Relaxed surfaces of RePtRh2 (P4/mmm)

Miller indices refer to the conventional cell with roughly a = 2.7 Å, c = 7.8 Å. A slab's termination, or an adsorbate's site, needn't be the most stable one. Unless it was free, the lattice is the bulk crystal's, which may come from another functional.

A (001) slab (1 Pt, 1 Re and 2 Rh atoms), relaxed in RPBE with the first 2 atoms held:
4
Lattice="2.7493 0 0 0 2.7493 0 0 0 20.3078" pbc="T T F"
Rh 1.375 1.375 6.073
Re 0 0 7.867
Rh 1.375 1.375 9.717
Pt 0 0 11.765

A (001) slab with N added as an adsorbate (1 N, 4 Pt, 4 Re and 8 Rh atoms), relaxed in RPBE with the first 8 atoms held:
17
Lattice="5.4985 0 0 0 5.4985 0 0 0 20.3078" pbc="T T F"
Pt 0 0 6.036
Pt 2.749 0 6.036
Pt 0 2.749 6.036
Pt 2.749 2.749 6.036
Rh 1.375 1.375 8.084
Rh 4.124 1.375 8.084
Rh 1.375 4.124 8.084
Rh 4.124 4.124 8.084
Re 2.799 0.05 9.913
Re 0 2.75 9.918
Re 2.742 2.707 9.929
Re 5.457 5.491 9.929
Rh 1.418 1.312 11.814
Rh 4.066 1.317 11.836
Rh 1.421 4.17 11.793
Rh 4.061 4.167 11.814
N 5.496 2.746 11.958

A (001) slab with N added as an adsorbate (1 N, 4 Pt, 4 Re and 8 Rh atoms), relaxed in RPBE with the first 8 atoms held:
17
Lattice="5.4985 0 0 0 5.4985 0 0 0 20.3078" pbc="T T F"
Rh 1.375 1.375 6.073
Rh 4.124 1.375 6.073
Rh 1.375 4.124 6.073
Rh 4.124 4.124 6.073
Re 0 0 7.867
Re 2.749 0 7.867
Re 0 2.749 7.867
Re 2.749 2.749 7.867
Rh 1.375 1.375 9.676
Rh 4.124 1.375 9.726
Rh 1.375 4.124 9.726
Rh 4.124 4.124 9.765
Pt 2.769 2.769 11.845
Pt 5.479 2.769 11.845
Pt 2.769 5.479 11.845
Pt 5.479 5.479 11.845
N 1.375 1.375 12.519

A (001) slab with O added as an adsorbate (1 O, 4 Pt, 4 Re and 8 Rh atoms), relaxed in RPBE with the first 8 atoms held:
17
Lattice="5.4985 0 0 0 5.4985 0 0 0 20.3078" pbc="T T F"
Pt 0 0 6.036
Pt 2.749 0 6.036
Pt 0 2.749 6.036
Pt 2.749 2.749 6.036
Rh 1.375 1.375 8.084
Rh 4.124 1.375 8.084
Rh 1.375 4.124 8.084
Rh 4.124 4.124 8.084
Re 0 2.749 9.851
Re 2.749 0 10.008
Re 5.498 0 9.978
Re 2.749 2.749 9.978
Rh 1.328 1.422 11.775
Rh 4.171 1.422 11.775
Rh 1.328 4.077 11.775
Rh 4.171 4.077 11.775
O 5.497 2.75 12.944
